Relaxed point defects in Li3MgAl7BeTe8Sb4 (P1)

Each is one defect in a periodic cell, named by the atoms that it adds and removes. Nearby atoms may have rearranged, and its site needn't be the most stable one. Unless it was free, the lattice is the bulk crystal's, which may come from another functional.

One Te vacancy (Al14Be2Li6Mg2Sb8Te15, charge +2), relaxed in r2SCAN+rVV10:
47
Lattice="-8.5559 0.0065 7.1359 8.5561 0.0021 7.1363 2.1398 11.4427 0.0069" pbc="T T T"
Sb 2.141 5.117 2.47
Te 4.256 8.848 2.53
Te -0.006 8.854 2.522
Sb -2.129 4.945 2.573
Te -0.108 1.395 2.673
Al -0.021 6.373 3.338
Al 4.327 6.355 3.284
Al 2.101 2.637 3.355
Li -2.145 10.183 3.448
Be -2.068 2.65 3.476
Li 2.129 10.218 3.457
Te -2.068 2.691 5.937
Te 2.163 2.669 6.03
Sb -4.247 6.419 6.011
Sb 0.006 6.407 6.011
Sb 4.26 6.381 5.973
Te -6.547 2.669 6.089
Te 6.449 10.057 6.098
Te -2.128 10.133 6.175
Te 2.147 10.207 6.186
Al -2.129 5.128 6.932
Mg -4.244 1.375 7.018
Al 2.134 5.147 6.956
Al -6.37 5.159 6.95
Al 4.221 8.826 7.031
Li -0.025 1.354 7.13
Al -4.291 8.84 7.071
Al 0.052 8.841 7.053
Al 8.638 8.814 7.069
Li 8.585 1.196 7.163
Al 6.435 5.609 7.192
Mg 3.891 1.019 7.317
Sb -2.131 5.004 9.604
Sb 2.156 5.12 9.611
Te 4.291 8.85 9.627
Te -0.003 8.848 9.651
Te -4.177 1.403 9.829
Te -0.1 1.368 9.881
Te 4.37 1.418 9.94
Be -2.099 2.649 9.95
Al -0.035 6.365 10.413
Al 4.323 6.376 10.475
Li -2.143 10.194 10.481
Al 2.088 2.671 10.572
Li 2.138 10.159 10.56
Sb 0.047 6.387 13.105
Te 2.153 10.151 13.283

One Te vacancy (Al14Be2Li6Mg2Sb8Te15, charge -2), relaxed in r2SCAN+rVV10:
47
Lattice="-8.5559 0.0065 7.1359 8.5561 0.0021 7.1363 2.1398 11.4427 0.0069" pbc="T T T"
Sb 2.322 5.212 2.511
Te 0.181 8.825 2.461
Te -0.056 1.376 2.708
Li 2.632 9.917 3.138
Al 0.04 6.306 3.309
Al 4.429 6.955 3.258
Li -2.021 10.193 3.321
Al 2.147 2.692 3.357
Be -2.073 2.683 3.468
Te -2.077 2.73 5.947
Te 6.483 2.662 5.933
Sb 4.311 6.333 5.996
Sb -0.01 6.359 6.025
Te -6.435 2.694 6.095
Te 2.092 2.665 6.055
Te 2.196 10.086 6.091
Te 6.363 10.077 6.075
Te -2.075 10.177 6.06
Sb -4.239 6.657 6.172
Mg 4.332 1.322 7.01
Al 6.391 5.081 7.014
Al -6.34 5.234 6.963
Al -2.196 5.156 7.018
Al 2.179 5.162 6.985
Al 0.016 8.833 6.973
Al 8.592 8.829 6.963
Mg -4.175 1.344 7.068
Li -0.045 1.278 7.053
Li 8.507 1.286 7.107
Al 4.256 8.734 7.085
Al -4.33 9.163 7.64
Te -0.235 8.804 9.601
Sb -2.278 4.967 9.68
Sb 6.431 4.982 9.685
Sb 2.17 5.153 9.669
Te 4.263 8.884 9.684
Te -0.104 1.438 9.786
Te 4.378 1.452 9.806
Te -4.229 1.277 9.867
Li -2.785 9.689 10.185
Al -0.117 6.279 10.439
Li 1.978 10.193 10.495
Be -2.155 2.669 10.577
Al 2.101 2.653 10.559
Al 4.359 6.405 10.613
Sb -0.027 6.355 13.151
Te 2.07 10.193 13.208

One Te vacancy (Al14Be2Li6Mg2Sb8Te15, charge -1, atomic moments summing to 0.4 μB), relaxed in r2SCAN+rVV10:
47
Lattice="-8.5559 0.0065 7.1359 8.5561 0.0021 7.1363 2.1398 11.4427 0.0069" pbc="T T T"
Sb 2.263 5.222 2.463
Te 0.059 8.845 2.511
Te -0.047 1.452 2.656
Al 4.425 6.822 3.084
Li 2.369 10.137 3.209
Al -0.004 6.326 3.304
Be -2.099 2.687 3.432
Al 2.158 2.717 3.369
Li -2.121 10.194 3.48
Te -2.07 2.667 5.908
Te 6.475 2.678 5.92
Sb 4.322 6.421 5.887
Te 2.092 2.695 6.047
Sb -0.014 6.374 6.011
Te -6.459 2.666 6.051
Sb -4.231 6.507 6.112
Te 2.175 10.126 6.097
Te 6.394 10.107 6.069
Te -2.176 10.094 6.247
Al -6.379 5.18 6.923
Al 2.204 5.207 6.914
Mg 4.329 1.352 7.016
Al -2.151 5.08 6.972
Al 6.378 5.112 6.952
Al 0.033 8.831 7.018
Al 8.583 8.818 7.014
Li -0.031 1.292 7.073
Li 8.504 1.284 7.076
Mg -4.204 1.351 7.052
Al 4.26 8.789 7.057
Al -4.281 8.789 7.706
Sb -2.212 4.964 9.633
Sb 6.409 4.985 9.639
Sb 2.188 5.154 9.612
Te -0.118 8.835 9.649
Te 4.244 8.894 9.663
Te -4.223 1.33 9.849
Te -0.111 1.421 9.795
Te 4.377 1.413 9.812
Li -2.58 9.858 10.269
Al -0.072 6.305 10.425
Al 2.105 2.652 10.515
Al 4.356 6.413 10.546
Be -2.152 2.675 10.581
Li 2.066 10.232 10.681
Sb -0.022 6.371 13.13
Te 2.203 10.088 13.436

One Sb vacancy (Al14Be2Li6Mg2Sb7Te16, charge +3), relaxed in r2SCAN+rVV10:
47
Lattice="-8.5559 0.0065 7.1359 8.5561 0.0021 7.1363 2.1398 11.4427 0.0069" pbc="T T T"
Sb 2.132 5.034 2.424
Te 0.025 8.873 2.545
Te 4.358 8.903 2.471
Te -0.093 1.408 2.671
Al -0.049 6.371 3.239
Be -2.103 2.642 3.414
Li -2.152 10.201 3.403
Li 2.169 10.254 3.427
Al 2.084 2.591 3.467
Al 3.801 6.674 3.521
Te -2.033 2.603 5.901
Te 6.509 2.614 6.018
Sb -4.35 6.435 5.957
Sb 0.063 6.435 5.95
Te -6.509 2.62 6.096
Te 2.096 2.623 6.096
Sb 4.294 6.422 6.079
Al -2.146 5.111 6.225
Te 6.416 10.144 6.2
Te -2.137 10.152 6.156
Te 2.159 10.172 6.155
Al -6.416 5.104 6.903
Al 2.135 5.107 6.901
Al 6.413 5.058 6.917
Mg -4.224 1.388 7.033
Al -4.322 8.875 6.992
Al 0.042 8.866 6.994
Li -0.014 1.283 7.09
Mg 4.327 1.35 7.135
Al 4.246 8.88 7.102
Al 8.59 8.876 7.093
Li 8.534 1.243 7.159
Sb 6.414 4.932 9.596
Sb 2.136 5.028 9.558
Te -0.12 8.889 9.609
Te -0.12 1.457 9.75
Te 4.229 8.867 9.689
Te -4.178 1.49 9.809
Te 4.361 1.413 9.887
Al 4.315 6.362 10.382
Li 2.08 10.267 10.533
Al 2.098 2.582 10.603
Li -2.156 10.33 10.643
Al 0.471 6.671 10.656
Be -2.103 2.137 10.842
Sb -0.017 6.422 13.211
Te 2.12 10.172 13.266

One Sb vacancy (Al14Be2Li6Mg2Sb7Te16, charge -3), loosely relaxed in r2SCAN+rVV10:
47
Lattice="-8.5559 0.0065 7.1359 8.5561 0.0021 7.1363 2.1398 11.4427 0.0069" pbc="T T T"
Sb 2.296 5.228 2.492
Te -0.051 8.89 2.53
Te 4.229 8.948 2.53
Te 0.009 1.481 2.663
Al 0 6.36 3.304
Al 4.662 6.397 3.291
Al 2.217 2.737 3.391
Be -2.022 2.726 3.469
Li 2.092 10.286 3.465
Te -1.978 2.753 5.926
Te -6.379 2.744 6.038
Te 6.582 2.721 6.025
Sb -4.19 6.411 6.012
Sb 4.36 6.423 6.02
Sb 0.066 6.469 5.97
Te 2.167 2.711 6.069
Te -2.15 10.22 6.164
Te 2.147 10.227 6.216
Te 6.432 10.157 6.164
Al -6.438 5.285 6.946
Al 2.202 5.223 7.041
Al 6.541 5.203 7.02
Li 8.632 1.341 7.098
Mg 4.417 1.406 7.07
Mg -4.131 1.481 7.069
Al -2.007 5.198 7.105
Al 8.58 8.719 7.053
Al 4.247 8.843 7.069
Al -4.311 8.858 7.059
Al 0.019 8.87 7.149
Li 0.016 1.393 7.175
Te -0.178 8.543 9.649
Al -1.909 4.923 9.665
Sb 6.387 4.996 9.677
Sb 1.787 5.196 9.678
Te 4.198 8.802 9.677
Te -4.019 1.606 9.844
Te 0.055 1.276 9.896
Te 4.477 1.404 9.855
Al 4.139 6.246 10.443
Li -2.051 10.307 10.417
Al 2.2 2.714 10.463
Li 1.896 10.029 10.529
Li 6.327 10.199 10.555
Be -1.743 2.798 10.707
Sb 0.004 6.416 12.926
Te 2.107 10.172 13.333

One Sb vacancy (Al14Be2Li6Mg2Sb7Te16, charge +1), relaxed in r2SCAN+rVV10:
47
Lattice="-8.5559 0.0065 7.1359 8.5561 0.0021 7.1363 2.1398 11.4427 0.0069" pbc="T T T"
Sb 2.337 5.17 2.458
Te 0.007 8.819 2.456
Te 4.317 8.797 2.5
Te -0.105 1.471 2.772
Al 4.842 6.269 3.095
Al 0.03 6.354 3.311
Al 2.11 2.707 3.44
Li 2.14 10.211 3.411
Be -2.095 2.751 3.524
Sb 4.375 6.346 5.86
Te 6.502 2.634 6.038
Sb 0.017 6.445 6.04
Sb -4.314 6.453 6.039
Te -6.503 2.652 6.087
Te 2.103 2.665 6.097
Te -2.06 2.831 6.062
Te -2.136 10.182 6.108
Te 2.164 10.174 6.156
Te 6.413 10.175 6.155
Al -6.476 5.162 6.902
Al 2.195 5.172 6.901
Mg -4.2 1.412 7.015
Al 6.41 5.109 7.012
Al -2.156 5.272 7.018
Al 4.27 8.779 6.962
Al 8.559 8.787 6.971
Al -4.316 8.908 7.04
Al 0.035 8.898 7.036
Li -0.059 1.321 7.057
Li 8.525 1.288 7.22
Mg 4.324 1.375 7.158
Sb 1.936 5.158 9.596
Te -0.07 8.812 9.638
Te 4.251 8.792 9.584
Sb 6.422 4.977 9.671
Te -0.115 1.407 9.768
Te -4.183 1.489 9.814
Te 4.371 1.486 9.93
Al -0.537 6.289 10.259
Al 4.251 6.332 10.452
Li 6.396 10.198 10.465
Li -2.161 10.275 10.519
Al 2.07 2.679 10.564
Li 2.135 10.175 10.561
Be -2.1 2.125 10.858
Sb -0.098 6.358 13.014
Te 2.11 10.196 13.31

One Sb vacancy (Al14Be2Li6Mg2Sb7Te16, charge -1), relaxed in r2SCAN+rVV10:
47
Lattice="-8.5559 0.0065 7.1359 8.5561 0.0021 7.1363 2.1398 11.4427 0.0069" pbc="T T T"
Sb 2.425 5.19 2.477
Te 4.237 8.827 2.524
Te -0.025 8.892 2.455
Te -0.069 1.49 2.724
Al 0.093 6.374 3.195
Al 2.124 2.743 3.439
Al 4.833 6.334 3.399
Li 2.118 10.259 3.449
Be -2.06 2.774 3.526
Sb 0.102 6.458 5.837
Te 6.517 2.685 6.043
Te -1.997 2.816 6.008
Sb -4.139 6.375 6.047
Te -6.444 2.692 6.092
Te 2.136 2.691 6.096
Sb 4.35 6.398 6.07
Te -2.148 10.205 6.143
Te 2.159 10.216 6.208
Te 6.415 10.162 6.158
Al -6.391 5.239 6.938
Mg -4.14 1.454 7.017
Al 2.158 5.205 6.99
Al 6.522 5.202 7.038
Al 8.578 8.735 6.991
Al -4.302 8.824 7.047
Al 0.025 8.842 6.972
Li -0.025 1.36 7.096
Mg 4.352 1.377 7.133
Al -1.875 5.259 7.141
Al 4.253 8.836 7.073
Li 8.573 1.282 7.155
Te -0.193 8.568 9.541
Sb 1.745 5.173 9.639
Al -1.166 6.016 9.635
Sb 6.409 5.013 9.675
Te 4.205 8.844 9.68
Te -0.102 1.363 9.814
Te -4.16 1.483 9.827
Te 4.382 1.495 9.912
Al 4.16 6.313 10.474
Li 1.943 10.052 10.541
Li -2.153 10.217 10.471
Li 6.367 10.226 10.523
Al 2.085 2.712 10.561
Be -2.078 2.138 10.878
Sb -0.001 6.373 12.955
Te 2.133 10.153 13.297

One Sb vacancy (Al14Be2Li6Mg2Sb7Te16, charge +2, atomic moments summing to 0.3 μB), relaxed in r2SCAN+rVV10:
47
Lattice="-8.5559 0.0065 7.1359 8.5561 0.0021 7.1363 2.1398 11.4427 0.0069" pbc="T T T"
Sb 2.254 5.12 2.463
Te -0.003 8.873 2.507
Te 4.285 8.859 2.514
Te -0.096 1.43 2.688
Al 0.016 6.386 3.269
Al 4.44 6.403 3.347
Be -2.1 2.674 3.436
Al 2.086 2.657 3.431
Li 2.122 10.246 3.45
Te -2.039 2.635 5.933
Te 6.502 2.647 6.028
Sb 0.07 6.446 5.978
Sb 4.32 6.391 6.016
Sb -4.367 6.453 5.982
Te -6.501 2.632 6.081
Te 2.092 2.637 6.076
Te -2.139 10.151 6.139
Te 2.145 10.174 6.177
Te 6.416 10.155 6.157
Al -2.154 5.146 6.324
Al -6.437 5.108 6.935
Al 2.164 5.116 6.908
Mg -4.227 1.385 7.036
Al 6.398 5.091 7.009
Al 4.256 8.843 7.044
Al 8.577 8.849 7.045
Al -4.31 8.887 7.05
Al 0.026 8.874 7.038
Li -0.01 1.293 7.098
Mg 4.325 1.36 7.118
Li 8.526 1.267 7.163
Sb 2.04 5.101 9.578
Te -0.079 8.875 9.645
Te 4.241 8.853 9.642
Sb 6.424 4.964 9.666
Te -0.123 1.443 9.769
Te -4.18 1.499 9.814
Te 4.36 1.449 9.879
Al 4.271 6.369 10.413
Al -0.047 6.457 10.53
Li 6.389 10.219 10.51
Al 2.089 2.637 10.572
Li 2.12 10.24 10.568
Li -2.184 10.301 10.554
Be -2.106 2.174 10.846
Sb -0.047 6.386 13.183
Te 2.128 10.18 13.298

One Sb vacancy (Al14Be2Li6Mg2Sb7Te16, charge -2, atomic moments summing to 0.4 μB), loosely relaxed in r2SCAN+rVV10:
47
Lattice="-8.5559 0.0065 7.1359 8.5561 0.0021 7.1363 2.1398 11.4427 0.0069" pbc="T T T"
Sb 2.354 5.221 2.472
Te -0.042 8.898 2.496
Te 4.225 8.901 2.55
Te 0.009 1.486 2.677
Al 0.04 6.373 3.235
Al 2.209 2.752 3.401
Al 4.736 6.354 3.356
Be -2.018 2.745 3.469
Li 2.091 10.278 3.519
Te -1.991 2.744 5.941
Sb 0.067 6.416 5.882
Te 6.558 2.771 5.963
Te -6.397 2.694 6.053
Te 2.159 2.69 6.07
Sb -4.151 6.38 6.067
Sb 4.344 6.427 6.064
Te -2.157 10.197 6.202
Te 6.405 10.166 6.156
Te 2.082 10.196 6.293
Al -6.405 5.235 6.938
Mg 4.422 1.413 7.05
Al 2.175 5.202 7.006
Al 6.511 5.204 7.043
Al 8.566 8.74 7.023
Li 8.579 1.334 7.089
Li 0.001 1.38 7.139
Mg -4.133 1.465 7.061
Al -1.928 5.157 7.133
Al -4.333 8.837 7.072
Al -0.033 8.764 7.086
Al 4.228 8.851 7.092
Te -0.29 8.312 9.607
Sb 6.387 5.013 9.679
Sb 1.792 5.124 9.656
Al -1.398 5.486 9.708
Te 4.169 8.84 9.705
Te 4.467 1.434 9.844
Te -3.985 1.657 9.842
Te -0.056 1.382 9.852
Li -2.056 10.258 10.419
Al 2.176 2.662 10.496
Al 4.147 6.292 10.49
Li 1.815 9.995 10.501
Li 6.342 10.208 10.572
Be -1.857 2.859 10.653
Sb -0.001 6.384 12.99
Te 2.106 10.161 13.292

One Mg vacancy (Al14Be2Li6MgSb8Te16, charge -2), relaxed in r2SCAN+rVV10:
47
Lattice="-8.5559 0.0065 7.1359 8.5561 0.0021 7.1363 2.1398 11.4427 0.0069" pbc="T T T"
Sb 2.138 5.1 2.477
Te -0.017 8.834 2.51
Te 4.281 8.841 2.521
Te -0.118 1.427 2.671
Al -0.069 6.339 3.305
Al 4.329 6.338 3.345
Be -2.184 2.647 3.44
Li 2.12 10.242 3.438
Al 2.086 2.625 3.485
Te 6.31 2.603 5.933
Te -2.046 2.677 5.924
Sb -4.252 6.381 5.999
Sb -0.006 6.377 6.006
Sb 4.308 6.395 6.029
Te 2.302 2.598 6.087
Te -6.514 2.66 6.057
Te -2.132 10.137 6.158
Te 2.162 10.173 6.202
Te 6.424 10.283 6.264
Al 6.41 4.975 6.91
Al 2.155 5.065 6.878
Al -6.425 5.156 6.933
Mg -4.229 1.418 7.031
Al -2.131 5.085 6.978
Al -4.316 8.824 7.046
Al 0.054 8.82 7.046
Al 8.494 8.842 7.016
Al 4.346 8.853 7.018
Li 0.081 1.406 7.076
Li 8.387 1.382 7.085
Sb -2.141 4.946 9.643
Sb 6.417 4.926 9.607
Sb 2.134 5.093 9.576
Te 4.276 8.835 9.648
Te 4.374 1.454 9.716
Te -0.017 8.843 9.658
Te -4.196 1.437 9.796
Te -0.09 1.432 9.793
Al 4.329 6.33 10.423
Al 2.177 2.59 10.507
Al -0.039 6.334 10.458
Li 6.406 10.306 10.493
Li -2.143 10.243 10.649
Li 2.14 10.251 10.567
Be -2.086 2.688 10.658
Sb -0.04 6.384 13.152
Te 2.125 10.164 13.334

One Mg vacancy (Al14Be2Li6MgSb8Te16, charge -1, atomic moments summing to 0.6 μB), relaxed in r2SCAN+rVV10:
47
Lattice="-8.5559 0.0065 7.1359 8.5561 0.0021 7.1363 2.1398 11.4427 0.0069" pbc="T T T"
Sb 2.139 5.114 2.47
Te -0.009 8.828 2.516
Te 4.284 8.861 2.523
Te -0.094 1.427 2.703
Al -0.065 6.341 3.309
Al 4.324 6.363 3.327
Al 2.134 2.637 3.441
Li 2.123 10.233 3.448
Be -2.165 2.647 3.461
Te 6.202 2.647 5.894
Te -1.996 2.661 5.938
Sb -4.272 6.375 5.999
Sb -0.003 6.36 6.008
Sb 4.289 6.441 6.015
Te -6.564 2.631 6.074
Te 2.518 2.607 6.07
Te -2.132 10.106 6.138
Te 2.159 10.184 6.206
Te 6.433 10.273 6.266
Al -6.438 5.135 6.931
Al 2.171 5.086 6.902
Mg -4.224 1.39 6.981
Al 6.352 5.046 6.957
Al -2.148 5.079 6.962
Al 8.476 8.814 7.031
Al 4.334 8.884 7.036
Li 8.31 1.307 7.118
Li 0.165 1.397 7.097
Al -4.319 8.818 7.052
Al 0.057 8.815 7.052
Sb 6.41 4.93 9.63
Sb -2.154 4.967 9.623
Sb 2.137 5.1 9.589
Te 4.386 1.468 9.723
Te -0.015 8.841 9.66
Te 4.28 8.847 9.656
Te -4.185 1.409 9.757
Te -0.105 1.452 9.826
Al -0.047 6.336 10.446
Al 4.325 6.347 10.432
Al 2.183 2.605 10.528
Li 6.42 10.306 10.483
Be -2.146 2.699 10.574
Li 2.139 10.248 10.564
Li -2.133 10.225 10.661
Sb -0.06 6.354 13.143
Te 2.101 10.118 13.323

One Be vacancy (Al14BeLi6Mg2Sb8Te16, charge -2), relaxed in r2SCAN+rVV10:
47
Lattice="-8.5559 0.0065 7.1359 8.5561 0.0021 7.1363 2.1398 11.4427 0.0069" pbc="T T T"
Sb 2.147 5.101 2.467
Te -0.013 8.844 2.507
Te 4.251 8.797 2.522
Te -0.177 1.417 2.692
Al 2.07 2.579 3.345
Al -0.031 6.348 3.326
Al 4.432 6.266 3.266
Li 2.133 10.236 3.422
Be -2.115 2.701 3.495
Te 6.477 2.701 5.865
Te -6.482 2.688 6.028
Te -2.09 2.709 5.953
Te 2.08 2.679 6.037
Sb -4.25 6.416 6.015
Sb -0.015 6.406 6.015
Sb 4.349 6.384 5.991
Te -2.135 10.17 6.161
Te 2.148 10.167 6.172
Te 6.42 10.189 6.183
Al -6.426 5.18 6.921
Al 2.17 5.175 6.92
Al 6.424 5 7.002
Al 4.266 8.816 7.032
Al 8.58 8.817 7.026
Li -0.023 1.349 7.134
Mg -4.259 1.437 7.118
Li 8.444 1.411 7.122
Mg 4.403 1.496 7.071
Al -2.137 5.136 7.054
Al -4.309 8.846 7.057
Al 0.034 8.84 7.058
Sb 2.131 5.111 9.601
Te 4.282 8.827 9.643
Sb -2.122 4.737 9.666
Sb 6.426 4.964 9.669
Te 0 8.847 9.663
Te 0.028 1.334 9.773
Te -4.318 1.369 9.827
Te 4.426 1.448 9.854
Al -0.146 6.305 10.395
Al 2.103 2.581 10.469
Al 4.32 6.337 10.462
Li -2.187 10.226 10.518
Li 6.403 10.242 10.527
Li 2.175 10.244 10.566
Sb -0.052 6.389 13.125
Te 2.139 10.202 13.34

One Be vacancy (Al14BeLi6Mg2Sb8Te16, charge -1, atomic moments summing to 0.5 μB), relaxed in r2SCAN+rVV10:
47
Lattice="-8.5559 0.0065 7.1359 8.5561 0.0021 7.1363 2.1398 11.4427 0.0069" pbc="T T T"
Sb 2.113 5.083 2.469
Te 4.289 8.744 2.544
Te -0.006 8.848 2.519
Te -0.179 1.388 2.649
Sb -2.127 4.958 2.553
Al 2.046 2.569 3.338
Al -0.041 6.359 3.341
Al 4.345 6.228 3.355
Li -2.147 10.233 3.405
Li 2.159 10.212 3.43
Be -2.12 2.671 3.459
Te 6.463 2.791 5.808
Te -2.094 2.614 5.917
Te -6.485 2.668 6.012
Te 2.069 2.666 6.026
Sb -4.245 6.378 6.04
Sb -0.02 6.374 6.039
Sb 4.34 6.401 6.043
Te -2.139 10.13 6.178
Te 2.123 10.152 6.189
Te 6.426 10.191 6.168
Al -6.422 5.148 6.929
Al 2.169 5.154 6.921
Mg 4.409 1.505 7.016
Al -2.134 5.017 6.959
Al 6.424 5.04 7.034
Al 4.261 8.847 7.049
Al 8.588 8.845 7.038
Li -0.01 1.318 7.113
Mg -4.284 1.39 7.098
Li 8.419 1.424 7.068
Al -4.308 8.817 7.075
Al 0.022 8.808 7.082
Sb -2.091 4.842 9.636
Sb 2.195 5.108 9.597
Te -0.022 8.794 9.687
Te 4.256 8.864 9.662
Te 4.417 1.425 9.807
Te -4.266 1.48 9.81
Te -0.062 1.519 9.751
Al 2.131 2.597 10.464
Al -0.014 6.281 10.49
Al 4.347 6.371 10.48
Li -2.171 10.28 10.499
Li 2.115 10.335 10.544
Sb -0.035 6.4 13.18
Te 2.159 10.19 13.332

One Al vacancy (Al13Be2Li6Mg2Sb8Te16, charge -3), loosely relaxed in r2SCAN+rVV10:
47
Lattice="-8.5559 0.0065 7.1359 8.5561 0.0021 7.1363 2.1398 11.4427 0.0069" pbc="T T T"
Sb 2.137 5.099 2.477
Te 0.004 8.827 2.527
Te 4.259 8.828 2.524
Te -0.124 1.408 2.631
Be -2.118 2.701 3.418
Al -0.072 6.323 3.426
Al 4.339 6.322 3.435
Al 2.087 2.609 3.476
Li 2.129 10.242 3.472
Te -2.072 2.718 5.905
Te 6.473 2.724 5.916
Te 2.088 2.73 6.041
Sb -4.234 6.389 6.008
Te -6.472 2.669 6.068
Sb 0.22 6.271 6.076
Sb 4.051 6.286 6.082
Te -2.129 10.153 6.177
Te 2.141 10.177 6.218
Te 6.442 10.16 6.187
Al -2.031 5.188 6.937
Al 6.297 5.192 6.933
Mg -4.197 1.42 7.045
Mg 4.255 1.457 7
Al -6.411 5.184 6.961
Al 0.045 8.708 6.99
Al 4.263 8.727 6.987
Li 8.483 1.34 7.077
Li 0.019 1.373 7.07
Al -4.295 8.816 7.054
Al 8.585 8.807 7.054
Sb 2.131 5.11 9.38
Sb -2.137 4.98 9.622
Sb 6.403 4.978 9.618
Te -0.018 8.806 9.627
Te 4.288 8.811 9.627
Te -4.181 1.419 9.816
Te -0.098 1.431 9.815
Te 4.347 1.446 9.817
Al 4.23 6.282 10.447
Al 2.091 2.765 10.52
Al 0.038 6.281 10.451
Li -2.13 10.203 10.546
Li 2.135 10.213 10.516
Li 6.402 10.222 10.529
Be -2.108 2.709 10.571
Sb -0.04 6.385 13.149
Te 2.148 10.16 13.307

One Al vacancy (Al13Be2Li6Mg2Sb8Te16, charge -2, atomic moments summing to 0.5 μB), loosely relaxed in r2SCAN+rVV10:
47
Lattice="-8.5559 0.0065 7.1359 8.5561 0.0021 7.1363 2.1398 11.4427 0.0069" pbc="T T T"
Sb 2.122 5.076 2.436
Te -0.001 8.841 2.525
Te 4.248 8.84 2.529
Te -0.105 1.411 2.635
Be -2.104 2.684 3.421
Al -0.049 6.34 3.38
Al 4.298 6.322 3.357
Li -2.156 10.226 3.398
Al 2.106 2.601 3.468
Li 2.122 10.252 3.472
Te -2.036 2.696 5.907
Te 6.456 2.671 5.92
Te -6.461 2.652 6.046
Te 2.15 2.825 6.033
Sb 0.286 6.335 6.042
Sb 4.005 6.322 6.036
Sb -4.192 6.378 6.03
Te -2.143 10.144 6.18
Te 6.383 10.099 6.177
Te 2.126 10.227 6.221
Al -6.418 5.162 6.923
Mg -4.185 1.416 7.048
Mg 4.23 1.396 7.003
Al -1.977 5.135 6.964
Al 6.25 5.101 6.97
Al 0.046 8.77 7.015
Al 4.181 8.769 7.041
Li 8.498 1.326 7.08
Li 0.086 1.419 7.074
Al -4.311 8.814 7.059
Al 8.559 8.793 7.057
Sb 2.146 5.121 9.378
Sb -2.12 4.977 9.645
Sb 6.394 4.971 9.647
Te -0.018 8.82 9.642
Te 4.274 8.819 9.657
Te -4.17 1.418 9.817
Te -0.085 1.445 9.805
Te 4.362 1.443 9.812
Al 2.111 2.759 10.507
Al 0.049 6.302 10.459
Al 4.232 6.295 10.478
Li -2.136 10.206 10.542
Li 2.127 10.236 10.521
Be -2.098 2.694 10.574
Sb -0.093 6.365 13.155
Te 2.122 10.136 13.306

One interstitial Te atom (Al14Be2Li6Mg2Sb8Te17, charge -2), relaxed in r2SCAN+rVV10:
49
Lattice="-8.5559 0.0065 7.1359 8.5561 0.0021 7.1363 2.1398 11.4427 0.0069" pbc="T T T"
Li 0.035 1.225 0.214
Sb 2.08 4.825 2.415
Te 0.081 8.798 2.479
Te 4.26 8.356 2.633
Te -0.598 1.516 2.895
Al 2.007 2.245 3.178
Li 2.301 10.296 3.229
Al 0.013 6.283 3.299
Al 4.306 5.908 3.356
Be -2.405 2.835 3.608
Te 2.059 2.588 5.96
Te -6.446 2.738 5.975
Te -2.248 2.728 6.042
Sb 0 6.336 5.994
Sb 4.31 6.287 6.025
Te -2.054 10.109 6.018
Te 6.646 2.671 6.055
Sb -4.243 6.552 6.058
Te 6.404 10.146 6.094
Te 2.168 10.152 6.065
Al 2.138 5.071 6.916
Al -6.373 5.197 6.889
Al 0.06 8.811 6.95
Li -0.109 1.344 7.043
Mg 4.358 1.431 6.973
Al -2.181 5.14 7.015
Al 6.445 5.072 7.042
Al 4.247 8.793 6.954
Al 8.562 8.816 7.008
Al -4.298 9.009 7.208
Mg -4.297 1.309 7.314
Te -6.41 0.086 8.683
Sb 2.131 5.228 9.587
Te 4.275 8.918 9.567
Te -0.083 8.995 9.562
Sb -1.966 4.945 9.665
Sb 6.368 5.04 9.697
Te 0.011 1.419 9.766
Te 4.286 1.515 9.774
Te -3.752 1.667 10.047
Al -0.043 6.525 10.443
Li 6.485 10.255 10.407
Li -2.354 10.387 10.357
Al 2.096 2.744 10.497
Al 4.319 6.462 10.496
Li 2.114 10.247 10.473
Be -1.771 2.772 10.726
Sb -0.032 6.396 13.14
Te 2.062 10.11 13.187

One interstitial Te atom (Al14Be2Li6Mg2Sb8Te17, charge -1, atomic moments summing to 0.6 μB), loosely relaxed in r2SCAN+rVV10:
49
Lattice="-8.5559 0.0065 7.1359 8.5561 0.0021 7.1363 2.1398 11.4427 0.0069" pbc="T T T"
Te 2.047 0.25 1.694
Sb 2.09 4.891 2.405
Te 0.051 8.804 2.505
Te 4.283 8.426 2.596
Te -0.541 1.493 2.981
Al 2.067 2.367 3.272
Al 4.339 5.959 3.315
Al -0.002 6.293 3.3
Li 2.259 10.229 3.324
Li -2.099 10.233 3.357
Be -2.455 2.837 3.509
Te -6.483 2.73 5.944
Te 2.059 2.605 5.993
Te -2.239 2.708 5.952
Te 6.6 2.678 6.002
Sb 4.319 6.318 5.986
Sb -0.002 6.359 5.989
Sb -4.236 6.465 6.015
Te -2.102 10.136 6.123
Te 2.158 10.145 6.108
Te 6.415 10.14 6.109
Al 2.153 5.107 6.892
Al -6.388 5.179 6.876
Li -0.123 1.331 7.027
Mg 4.35 1.413 6.97
Al -2.148 5.108 6.982
Al 6.446 5.09 6.993
Al 0.051 8.816 7.001
Al 4.252 8.796 6.973
Al 8.572 8.819 7.033
Al -4.297 8.883 7.149
Li 8.537 1.311 7.289
Mg -4.338 1.383 7.253
Sb -1.965 4.906 9.637
Sb 6.38 5.033 9.646
Sb 2.143 5.213 9.561
Te 4.28 8.905 9.584
Te -0.058 8.966 9.611
Te 0.04 1.37 9.744
Te 4.278 1.468 9.761
Te -3.763 1.651 9.993
Al -0.032 6.484 10.433
Li -2.306 10.346 10.433
Al 2.103 2.729 10.459
Al 4.326 6.439 10.458
Li 2.138 10.22 10.544
Be -1.734 2.716 10.666
Sb -0.018 6.408 13.125
Te 2.109 10.136 13.273
